Relaxed structures from a DFT study of these cases:
- an O vacancy near the interface of amorphous Al2O3 on amorphous InGaZnO4
- an O vacancy with added 2 H near the interface of amorphous Al2O3 on amorphous InGaZnO4

They can include metastable forms and reference structures, such as a clean host or a free molecule. Learned potentials proposed many of the starting structures, and made any amorphous part.

A periodic cell (Al52Ga20H2In20O157Zn20, charge +2), relaxed in r2SCAN:
271
Lattice="11 0 0 0 11 0 0 0 25.6374" pbc="T T T"
O 0.291 9.954 0.245
O 7.597 9.527 0.294
Ga 8.259 3.711 0.395
O 5.578 7.177 0.398
In 2.566 3.965 0.513
Zn 6.917 0.299 0.663
Zn 3.646 0.544 0.702
Ga 5.694 5.346 1.055
O 8.913 5.322 1.071
In 3.537 7.52 1.116
O 1.377 7.741 1.134
In 9.441 9.123 1.134
O 6.046 3.303 1.184
In 10.925 6.153 1.177
O 3.844 5.394 1.339
O 3.173 2.24 1.615
O 9.111 2.627 1.645
O 3.373 9.786 1.558
Zn -0.001 2.892 1.69
O 0.474 0.979 1.779
Zn 1.503 9.687 1.845
O 5.694 0.35 2.206
O 0.923 4.491 2.175
Ga 5.83 2.136 2.559
O 9.683 7.513 2.556
O 8.863 10.579 2.582
O 6.406 5.646 2.831
Zn 8.448 5.798 2.957
O 4.391 7.725 3.073
Ga 10.446 0.316 3.152
Ga 2.904 2.031 3.406
In 4.38 9.912 3.427
O 0.453 9.713 3.503
Zn 8.866 2.829 3.557
O 1.142 6.728 3.694
O 7.17 2.007 3.828
O 4.641 2.715 3.873
Zn 5.042 4.728 3.977
Ga 1.383 4.878 3.954
Ga 10.804 7.958 3.983
O 2.975 0.353 4.09
O 9.318 4.541 4.241
O 1.674 2.997 4.313
Zn 2.961 7.131 4.277
In 6.104 7.373 4.331
In 7.562 10.939 4.327
O 6.149 9.445 4.389
O 10.105 1.453 4.542
O 3.244 5.194 4.561
Zn 1.701 10.178 4.989
O 7.979 6.923 5.058
O 3.073 8.844 5.125
Ga 5.744 2.397 5.495
O 6.206 4.208 5.518
Zn 0.115 2.881 5.598
O 8.881 10.105 5.719
O 0.838 4.846 5.843
O 10.73 8.083 5.782
O 6.661 0.924 6.045
In 8.281 4.986 5.967
O 5.12 6.805 6.136
In 2.791 3.997 6.32
O 4.135 2.281 6.537
Zn 0.319 6.459 6.712
In 8.748 8.222 6.687
O 0.955 10.687 6.703
In 9.907 0.5 6.84
In 3.931 8.266 6.946
O 9.702 2.621 7.049
Zn 2.74 0.865 7.071
O 1.488 2.481 7.108
Zn 5.635 5.346 7.385
O 9.449 6.227 7.39
O 4.201 10.364 7.365
O 1.824 7.564 7.57
O 7.413 4.429 7.807
O 7.018 8.787 7.827
Ga 0.849 9.158 7.773
In 6.373 10.815 7.761
O 3.962 4.468 8.008
O 8.396 0.383 8.372
O 10.145 8.88 8.45
In 8.032 2.541 8.502
Ga 4.349 2.673 8.486
O 6.015 1.867 8.629
In 0.235 3.037 8.703
Zn 8.565 5.48 9.011
O 3.265 1.159 9.099
O 4.192 8.259 9.065
O 10.889 0.991 9.17
Ga 3.821 10.158 9.246
O 5.886 6.023 9.332
O 1.914 9.693 9.278
O 9.467 3.794 9.627
Zn 2.244 7.55 9.553
In 6.288 8.063 9.626
Zn 1.54 0.488 9.959
O 1.672 3.802 9.984
Ga 9.971 7.875 10.017
O 5.588 10.408 9.957
O 8.302 7.013 10.211
In 9.354 0.155 10.323
O 4.523 3.329 10.37
Ga 4.642 5.2 10.366
O 0.469 6.891 10.36
Zn 5.96 1.486 10.572
O 7.903 1.692 10.644
O 3.146 6.34 10.804
Ga 2.851 2.861 11.139
O 9.676 9.299 11.217
In 1.228 5.26 11.525
O 2.088 1.269 11.621
In 9.185 2.96 11.643
O 3.341 9.309 11.606
Zn 7.458 6.243 11.916
O 5.862 8.367 11.914
Ga 4.179 7.436 11.983
Zn 5.062 10.279 12.003
O 5.346 5.845 12.091
O 10.137 0.973 12.221
O 5.177 1.189 12.293
O 10.954 3.677 12.257
O 8.055 4.517 12.415
O 2.831 4.078 12.501
Ga 0.817 1.216 12.947
Ga 9.728 8.853 12.994
Ga 2.163 9.165 13.003
O 8.234 7.702 13.222
O 0.513 8.241 13.286
Zn 4.364 4.647 13.404
O 0.788 5.55 13.626
O 3.24 7.659 13.564
Ga 6.615 8.404 13.711
Ga 5.971 1.867 13.761
O 7.827 2.107 13.939
O 1.535 10.685 13.865
Al 0.093 3.976 14.009
O 6.034 10.121 13.99
O 5.884 3.686 14.08
Al 7.751 4.019 14.065
O 0.87 2.396 14.338
Al 0.723 6.976 14.545
O 9.516 9.867 14.51
O 9.474 3.953 14.842
O 7.386 5.56 15.001
In 8.951 0.802 15.198
O 4.095 5.721 15.27
O 5.714 7.633 15.26
O 3.441 9.541 15.262
Al 4.957 10.507 15.313
O 5.127 1.294 15.396
Al 3.671 7.579 15.357
O 10.233 7.17 15.471
Al 1.91 10.444 15.614
O 1.999 6.889 15.727
Al 5.773 5.657 15.803
O 3.056 3.406 15.864
Al 8.671 6.425 15.908
Al 9.885 8.886 15.964
Al 1.406 2.512 16.085
O 0.728 4.317 16.055
Al 2.477 5.111 16.085
O 2.233 0.977 16.34
O 8.232 8.172 16.349
O 0.511 9.589 16.373
H 7.205 2.582 16.488
Al 4.525 2.679 16.471
O 10.58 2 16.611
Al 10.043 3.762 16.618
O 5.704 4.047 16.763
O 5.521 9.765 16.826
Al 6.539 8.19 16.92
O 8.877 5.104 17.12
O 7.751 2.707 17.282
O 3.977 7.663 17.334
O 6.599 6.315 17.388
H 6.257 10.757 17.636
Al 8.145 0.997 17.706
Al 7.207 4.466 17.662
O 2.745 10.159 17.797
O 2.57 5.259 17.873
O 4.31 1.82 18.028
Al 4.197 9.28 17.968
O 1.594 2.638 18.106
Al 1.016 9.572 18.148
Al 2.577 1.006 18.217
O 6.752 0.186 18.39
O 10.259 3.56 18.495
Al 2.824 6.884 18.472
Al 10.907 1.871 18.636
O 1.42 7.918 18.605
O 10.258 9.118 18.645
Al 1.236 4.346 18.706
O 6.71 8.468 18.688
O 0.872 0.265 18.811
O 9.371 0.878 18.889
O 0.137 5.74 18.905
Al 7.223 6.817 19.165
Al 9.472 5.044 19.285
O 8.961 6.83 19.294
Al 10.718 7.434 19.298
O 7.518 4.718 19.361
Al 4.856 1.633 19.723
O 4.579 9.487 19.666
Al 9.52 10.311 19.723
Al 6.38 9.882 19.876
O 3.223 0.865 20.066
O 3.544 6.76 20.101
O 1.922 4.279 20.396
O 6.037 6.388 20.391
O 0.457 1.994 20.455
O 5.899 2.907 20.457
O 8.031 10.046 20.5
Al 0.976 0.28 20.73
O 5.815 0.496 20.713
Al 6.184 4.653 20.825
O 1.889 9.703 20.754
O 9.791 4.742 21.003
O 0.052 7.471 21.039
Al 3.587 10.231 21.017
Al 2.95 5.498 21.164
Al 4.973 7.55 21.226
O 10.421 10.507 21.161
Al 1.303 3.038 21.526
O 6.215 8.836 21.519
O 4.39 4.62 21.721
Al 6.678 1.726 21.785
Al 1.568 8.203 21.796
Al 0.051 5.813 21.89
O 3.566 8.526 22.02
O 8.299 2.425 22.241
O 1.831 6.367 22.209
Al 7.649 9.656 22.174
O 7.19 4.912 22.323
O 1.086 0.488 22.534
O 2.706 2.506 22.527
Al 8.872 4.275 22.461
O 3.937 0.018 22.689
O 0.489 4.054 22.684
Al 4.164 3.378 22.944
Al 10.636 10.315 22.926
O 7.049 0.171 22.973
O 5.1 6.798 23.033
O 5.631 2.401 23.098
O 9.758 5.985 23.136
O 9.091 9.133 23.05
Al 2.534 0.9 23.323
O 0.758 8.899 23.303
Al 6.513 5.893 23.647
Al 4.125 8.153 23.663
Al 5.405 10.987 23.701
Al 9.265 7.513 23.813
Al 8.759 1.796 23.864
O 10.054 0.609 24.189
O 9.342 3.582 24.221
O 7.537 7.262 24.173
O 5.379 9.284 24.277
Al 0.116 3.967 24.377
O 4.085 3.54 24.693
O 2.822 8.058 24.771
O 2.211 0.557 24.979
Al 5.758 2.755 25.005
O 6.551 4.696 24.989
Al 1.032 8.421 25.043
O 5.23 0.926 25.193
O 7.537 2.025 25.156
O 1.001 5.203 25.23
Al 6.566 8.338 25.212
O 10.246 7.702 25.274
O 0.638 2.614 25.379
Al 0.509 0.78 25.539

A periodic cell (Al52Ga20H2In20O157Zn20, charge +2), relaxed in r2SCAN:
271
Lattice="11 0 0 0 11 0 0 0 25.6374" pbc="T T T"
O 0.301 9.967 0.249
O 7.605 9.541 0.298
Ga 8.277 3.749 0.381
O 5.593 7.172 0.415
In 2.567 3.977 0.521
Zn 6.951 0.319 0.699
Zn 3.637 0.559 0.714
Ga 5.693 5.341 1.076
O 8.927 5.349 1.085
In 3.548 7.527 1.119
O 1.39 7.758 1.147
In 9.451 9.14 1.131
O 6.014 3.312 1.196
In 10.937 6.17 1.191
O 3.843 5.403 1.355
O 3.163 2.247 1.625
O 9.107 2.656 1.643
O 3.378 9.803 1.569
Zn 10.996 2.905 1.685
O 0.466 0.994 1.781
Zn 1.506 9.703 1.852
O 0.928 4.496 2.173
O 5.741 0.349 2.258
Ga 5.825 2.15 2.574
O 9.668 7.54 2.558
O 8.845 10.616 2.558
O 6.402 5.643 2.849
Zn 8.448 5.817 2.968
O 4.384 7.728 3.075
Ga 10.427 0.338 3.151
Ga 2.888 2.044 3.416
In 4.368 9.916 3.445
O 0.431 9.73 3.494
Zn 8.861 2.852 3.551
O 1.106 6.73 3.682
O 7.168 2.045 3.84
O 4.626 2.725 3.879
Zn 5.021 4.736 3.989
Ga 1.363 4.882 3.955
Ga 10.786 7.978 3.984
O 2.964 0.364 4.096
Zn 2.93 7.134 4.242
O 1.655 3.004 4.323
O 9.317 4.554 4.253
In 6.09 7.367 4.338
In 7.517 10.953 4.291
O 6.128 9.435 4.41
O 10.095 1.468 4.55
O 3.222 5.206 4.563
Zn 1.678 10.194 4.977
O 7.968 6.921 5.058
O 3.033 8.841 5.099
Ga 5.71 2.408 5.506
O 6.177 4.217 5.539
Zn 0.084 2.912 5.608
O 8.848 10.113 5.681
O 0.814 4.863 5.836
O 10.712 8.103 5.783
O 6.609 0.915 6.017
In 8.262 4.982 5.976
O 5.107 6.8 6.143
In 2.759 4.017 6.329
O 4.091 2.297 6.531
Zn 0.287 6.467 6.708
In 8.72 8.237 6.672
O 0.919 10.704 6.682
In 9.865 0.522 6.797
In 3.891 8.255 6.916
Zn 2.688 0.887 7.038
O 1.446 2.511 7.118
O 9.664 2.643 7.054
O 4.163 10.362 7.306
Zn 5.609 5.332 7.395
O 9.429 6.232 7.392
O 1.794 7.566 7.553
Ga 0.812 9.163 7.737
In 6.332 10.825 7.741
O 7.396 4.433 7.817
O 6.993 8.801 7.823
O 3.923 4.471 8.026
O 8.363 0.389 8.338
O 10.111 8.872 8.416
In 8.003 2.544 8.519
Ga 4.301 2.67 8.487
O 5.979 1.885 8.606
In 0.196 3.027 8.728
Zn 8.575 5.451 9.013
O 4.155 8.263 9.033
O 3.214 1.152 9.057
O 10.862 0.979 9.152
O 1.874 9.691 9.247
Ga 3.768 10.166 9.167
O 5.838 5.999 9.345
Zn 2.201 7.533 9.536
In 6.24 8.036 9.587
O 9.438 3.774 9.68
O 5.502 10.46 9.916
Zn 1.511 0.487 9.951
O 1.648 3.766 10.018
Ga 9.936 7.838 9.963
O 8.261 6.991 10.186
In 9.322 0.137 10.281
O 0.42 6.836 10.323
O 4.487 3.311 10.384
Ga 4.585 5.185 10.373
Zn 5.917 1.489 10.558
O 7.859 1.667 10.625
O 3.095 6.32 10.791
O 9.656 9.272 11.143
Ga 2.836 2.85 11.198
In 1.145 5.193 11.526
O 2.07 1.243 11.622
O 3.249 9.262 11.58
In 9.107 2.89 11.73
O 5.761 8.431 11.807
Zn 7.439 6.186 11.877
Zn 4.888 10.324 11.902
Ga 4.109 7.421 11.97
O 5.311 5.863 12.104
O 10.089 0.874 12.206
O 5.091 1.194 12.287
O 10.946 3.495 12.307
O 2.829 4.096 12.537
O 8.026 4.509 12.478
Ga 0.759 1.215 12.921
Ga 9.71 8.833 12.91
Ga 2.069 9.123 12.963
O 8.197 7.708 13.116
O 0.455 8.177 13.239
Zn 4.372 4.66 13.464
O 3.13 7.616 13.539
Ga 6.62 8.504 13.477
O 0.614 5.487 13.556
Ga 5.931 1.847 13.748
O 7.79 2.073 13.744
O 1.517 10.647 13.836
O 6.085 10.162 14.012
Al 0.059 3.886 14.081
Al 7.711 4.004 14.136
O 5.853 3.647 14.186
O 0.865 2.305 14.372
O 9.542 9.848 14.417
Al 0.647 6.892 14.489
O 9.414 3.821 14.877
O 5.594 7.644 14.934
In 8.78 0.741 15.063
O 7.367 5.575 15.083
O 4.122 5.715 15.337
Al 3.548 7.515 15.32
O 3.471 9.524 15.264
Al 4.975 10.508 15.326
O 5.16 1.27 15.43
O 10.189 7.149 15.433
H 5.644 8.391 15.557
Al 1.931 10.449 15.567
O 1.924 6.785 15.665
O 3.102 3.374 15.879
Al 9.976 8.903 15.856
O 0.709 4.242 15.993
Al 5.789 5.696 15.969
Al 8.636 6.456 16.012
Al 1.41 2.465 16.115
Al 2.447 5.042 16.094
O 2.29 0.944 16.34
O 8.352 8.298 16.374
O 0.562 9.574 16.357
Al 4.606 2.703 16.487
O 10.665 1.924 16.704
Al 9.891 3.585 16.67
O 5.597 9.592 16.796
O 5.746 4.107 16.914
O 8.127 2.753 17.212
O 8.902 5.134 17.19
O 3.887 7.62 17.281
Al 6.905 8.442 17.273
O 6.624 6.629 17.352
Al 8.257 1.086 17.631
H 6.152 0.179 17.688
Al 7.34 4.205 17.689
O 2.806 10.145 17.829
O 2.539 5.226 17.866
O 4.387 1.797 18.033
Al 4.206 9.195 17.963
O 1.671 2.614 18.123
Al 1.035 9.581 18.146
Al 2.626 0.985 18.214
O 6.845 0.26 18.353
O 10.376 3.581 18.532
Al 2.781 6.847 18.468
Al 10.963 1.842 18.628
O 1.423 7.931 18.604
Al 1.225 4.307 18.727
O 10.28 9.139 18.695
O 0.932 0.253 18.822
O 9.421 0.851 18.87
O 0.206 5.767 18.985
O 6.949 8.533 18.963
Al 7.267 6.739 19.214
O 7.488 4.77 19.341
Al 9.542 5.066 19.264
O 9.005 6.825 19.297
Al 10.742 7.463 19.328
O 4.646 9.445 19.662
Al 4.851 1.67 19.754
Al 9.522 10.331 19.76
Al 6.411 9.934 19.992
O 3.249 0.862 20.076
O 3.546 6.756 20.08
O 1.952 4.254 20.408
O 6.04 6.406 20.42
O 0.484 1.977 20.462
O 5.923 2.919 20.476
O 8.042 10.236 20.616
Al 1.01 0.269 20.734
O 5.789 0.515 20.736
O 1.934 9.7 20.772
Al 6.165 4.667 20.853
O 9.781 4.753 21
Al 3.626 10.233 21.018
O 0.052 7.499 21.073
Al 2.958 5.501 21.152
Al 5.003 7.58 21.247
O 10.468 10.482 21.175
Al 1.316 3.027 21.538
O 6.246 8.877 21.592
O 4.401 4.631 21.728
Al 6.688 1.736 21.814
Al 1.583 8.209 21.809
Al 0.055 5.821 21.881
O 3.602 8.526 22.03
O 1.841 6.368 22.2
Al 7.678 9.702 22.249
O 8.308 2.434 22.26
O 7.197 4.921 22.335
O 1.107 0.497 22.543
O 2.723 2.514 22.548
Al 8.882 4.28 22.462
O 3.955 0.017 22.708
O 0.485 4.053 22.68
Al 10.668 10.327 22.938
O 7.047 0.204 23.031
Al 4.171 3.398 22.965
O 5.638 2.424 23.117
O 9.77 5.989 23.142
O 5.126 6.802 23.055
O 9.121 9.15 23.088
Al 2.553 0.905 23.334
O 0.789 8.912 23.319
Al 6.538 5.9 23.67
Al 4.144 8.152 23.68
Al 5.405 10.987 23.745
Al 9.286 7.517 23.825
Al 8.762 1.805 23.884
O 10.068 0.626 24.198
O 9.349 3.596 24.236
O 7.559 7.273 24.193
O 5.382 9.286 24.316
Al 0.126 3.985 24.377
O 4.097 3.569 24.71
O 2.836 8.054 24.779
O 2.217 0.567 24.988
Al 5.763 2.761 25.026
O 6.586 4.702 25.014
Al 1.048 8.429 25.054
O 5.232 0.939 25.228
O 7.542 2.038 25.177
O 1.008 5.22 25.233
Al 6.578 8.339 25.235
O 10.268 7.708 25.283
O 0.649 2.63 25.38
Al 0.513 0.796 25.542

A periodic cell (Al52Ga20H2In20O157Zn20, charge +2), relaxed in r2SCAN:
271
Lattice="11 0 0 0 11 0 0 0 25.6374" pbc="T T T"
O 0.284 9.936 0.249
O 7.588 9.501 0.291
Ga 8.269 3.718 0.356
O 5.576 7.155 0.394
In 2.564 3.953 0.49
Zn 6.919 0.28 0.668
Zn 3.613 0.537 0.686
Ga 5.688 5.325 1.042
O 8.912 5.327 1.052
In 3.539 7.506 1.111
O 1.379 7.73 1.136
In 9.436 9.112 1.12
O 6.001 3.292 1.173
In 10.925 6.143 1.167
O 3.838 5.378 1.332
O 3.158 2.227 1.608
O 9.1 2.641 1.631
O 3.368 9.79 1.564
Zn 10.993 2.891 1.672
O 0.453 0.976 1.77
Zn 1.497 9.674 1.841
O 0.919 4.486 2.167
O 5.751 0.328 2.26
O 9.673 7.512 2.547
Ga 5.828 2.132 2.553
O 8.845 10.581 2.563
O 6.402 5.639 2.817
Zn 8.441 5.798 2.933
Ga 10.426 0.314 3.142
O 4.384 7.722 3.068
Ga 2.895 2.03 3.401
In 4.361 9.911 3.436
Zn 8.867 2.842 3.541
O 0.437 9.714 3.492
O 1.123 6.727 3.692
O 7.168 2.038 3.827
O 4.634 2.713 3.864
Ga 1.376 4.88 3.943
Zn 5.035 4.725 3.952
Ga 10.787 7.96 3.974
O 2.962 0.359 4.104
O 9.323 4.552 4.229
O 1.674 3.004 4.31
Zn 2.943 7.133 4.257
In 6.09 7.369 4.328
In 7.515 10.941 4.28
O 6.111 9.44 4.431
O 10.108 1.458 4.536
O 3.242 5.2 4.542
O 7.971 6.937 5.038
Zn 1.673 10.179 4.983
O 3.044 8.842 5.111
Ga 5.75 2.411 5.48
O 6.199 4.224 5.507
Zn 0.115 2.904 5.587
O 8.85 10.113 5.681
O 0.845 4.859 5.843
O 10.725 8.105 5.773
In 8.268 5.004 5.943
O 6.671 0.939 6.03
O 5.11 6.807 6.14
In 2.807 4.01 6.302
O 4.143 2.291 6.528
Zn 0.317 6.477 6.697
In 8.741 8.24 6.669
O 0.934 10.703 6.697
In 9.883 0.521 6.772
In 3.907 8.267 6.926
Zn 2.747 0.873 7.041
O 9.707 2.636 7.03
O 1.504 2.495 7.094
O 4.196 10.368 7.335
Zn 5.625 5.36 7.394
O 9.438 6.25 7.356
O 1.808 7.578 7.575
In 6.372 10.822 7.732
O 7.405 4.456 7.797
O 7.016 8.798 7.811
Ga 0.839 9.178 7.777
O 3.96 4.471 8.007
O 8.402 0.405 8.351
In 8.039 2.568 8.465
Ga 4.347 2.677 8.481
O 10.141 8.893 8.463
O 6.022 1.874 8.614
In 0.276 3.066 8.683
Zn 8.548 5.545 8.974
O 4.174 8.261 9.041
O 3.273 1.158 9.083
O 10.899 1.046 9.188
Ga 3.816 10.166 9.212
O 1.911 9.715 9.269
O 5.893 6.034 9.361
O 9.508 3.877 9.556
Zn 2.251 7.552 9.564
In 6.266 8.091 9.609
O 5.592 10.389 9.928
Zn 1.551 0.51 9.95
O 1.681 3.817 10.026
Ga 9.994 7.902 10.043
O 8.31 7.055 10.203
In 9.354 0.179 10.283
O 4.526 3.323 10.375
Ga 4.66 5.19 10.399
O 0.486 6.904 10.394
Zn 5.978 1.518 10.551
O 7.926 1.787 10.621
O 3.166 6.331 10.82
Ga 2.859 2.872 11.185
O 9.7 9.339 11.232
In 9.258 3.102 11.52
O 2.061 1.283 11.627
In 1.254 5.262 11.582
O 3.315 9.279 11.588
Zn 7.455 6.323 11.898
O 5.843 8.365 11.93
Ga 4.183 7.41 12.012
Zn 5.009 10.265 11.966
O 5.379 5.819 12.13
O 10.055 1.003 12.188
O 5.185 1.164 12.247
O 0.022 3.606 12.303
O 8.143 4.608 12.414
O 2.908 4.09 12.55
Ga 0.755 1.229 12.927
H 8.479 1.154 13.041
Ga 9.729 8.892 13.018
Ga 2.135 9.143 12.983
O 8.213 7.774 13.215
O 0.492 8.22 13.297
Zn 4.489 4.578 13.465
O 0.679 5.535 13.632
O 3.231 7.662 13.57
Ga 6.026 1.701 13.748
Ga 6.593 8.448 13.733
O 7.931 1.548 13.766
O 1.51 10.673 13.821
O 6.105 3.528 14.018
O 5.98 10.154 14.009
Al 0.065 3.928 14.094
Al 7.778 4.21 14.067
O 0.843 2.334 14.36
Al 0.673 6.956 14.563
O 9.571 9.89 14.551
O 9.369 3.788 14.823
O 7.378 5.668 15.017
O 4.135 5.721 15.252
O 5.702 7.71 15.298
O 3.417 9.535 15.284
O 5.119 1.299 15.37
Al 3.652 7.582 15.361
Al 4.917 10.514 15.36
In 8.908 0.667 15.507
O 10.21 7.185 15.516
Al 1.889 10.46 15.566
O 1.99 6.846 15.699
O 3.062 3.402 15.827
Al 5.777 5.766 15.9
O 0.659 4.251 15.996
Al 8.633 6.506 16.024
Al 9.919 8.901 16.011
Al 1.388 2.483 16.101
Al 2.447 5.078 16.058
O 2.249 0.957 16.333
Al 4.562 2.717 16.445
O 8.242 8.27 16.376
O 0.548 9.588 16.379
O 10.59 1.908 16.644
Al 9.835 3.597 16.667
O 5.719 4.107 16.758
O 5.51 9.835 16.9
Al 6.565 8.296 16.955
O 8.912 5.154 17.136
O 8.058 2.831 17.235
O 3.956 7.649 17.334
O 6.653 6.421 17.378
Al 7.271 4.354 17.613
H 6.107 0.022 17.717
O 2.52 5.239 17.841
O 2.768 10.169 17.85
Al 8.026 1.229 17.862
O 4.298 1.879 17.983
Al 4.186 9.254 18.009
O 1.594 2.616 18.09
Al 2.611 1.021 18.221
Al 1.042 9.583 18.151
O 6.521 0.511 18.482
O 10.324 3.566 18.512
Al 2.79 6.854 18.461
Al 10.907 1.842 18.64
O 1.42 7.928 18.611
O 10.252 9.124 18.619
Al 1.178 4.325 18.683
O 6.74 8.521 18.725
O 0.864 0.251 18.828
O 9.327 0.89 18.934
O 0.135 5.765 18.91
Al 7.219 6.808 19.152
O 7.503 4.738 19.316
Al 9.473 5.064 19.252
O 8.955 6.851 19.301
Al 10.715 7.449 19.303
Al 5.015 1.523 19.602
O 4.577 9.39 19.721
Al 9.494 10.303 19.711
O 3.328 0.84 20.007
Al 6.345 9.806 19.99
O 3.526 6.725 20.083
O 5.999 2.824 20.421
O 1.887 4.26 20.377
O 6.022 6.369 20.37
O 0.453 1.962 20.459
O 8.007 10.072 20.52
Al 0.937 0.248 20.74
O 5.771 0.404 20.822
Al 6.199 4.611 20.775
O 1.907 9.716 20.778
O 9.774 4.741 20.977
O 0.061 7.475 21.044
Al 3.605 10.265 21.018
Al 2.945 5.454 21.137
Al 4.951 7.523 21.21
O 10.401 10.454 21.159
Al 1.291 3.021 21.514
O 6.246 8.772 21.565
O 4.397 4.553 21.659
Al 6.68 1.688 21.796
Al 1.591 8.188 21.797
Al 0.048 5.799 21.865
O 3.565 8.495 22.025
O 8.305 2.389 22.246
O 1.834 6.331 22.193
Al 7.665 9.641 22.205
O 7.188 4.875 22.295
Al 8.877 4.242 22.437
O 1.048 0.474 22.542
O 2.685 2.484 22.523
O 0.455 4.025 22.666
O 3.907 10.994 22.723
Al 4.162 3.337 22.912
Al 10.631 10.282 22.931
O 7.07 0.145 23.026
O 5.085 6.746 23.027
O 5.623 2.357 23.097
O 9.763 5.957 23.129
O 9.103 9.103 23.064
Al 2.502 0.882 23.325
O 0.771 8.882 23.307
Al 6.515 5.859 23.62
Al 4.127 8.117 23.66
Al 5.395 10.97 23.71
Al 9.266 7.476 23.813
Al 8.738 1.757 23.87
O 10.038 0.579 24.204
O 9.328 3.561 24.223
O 7.534 7.231 24.162
O 5.375 9.257 24.273
Al 0.104 3.956 24.363
O 4.081 3.525 24.666
O 2.826 8.036 24.775
O 2.183 0.542 24.981
Al 5.747 2.733 25.003
O 6.563 4.671 24.978
Al 1.036 8.404 25.041
O 5.221 0.901 25.214
O 7.523 2.008 25.165
O 0.998 5.188 25.216
Al 6.564 8.31 25.201
O 10.251 7.681 25.27
O 0.627 2.603 25.368
Al 0.483 0.768 25.535
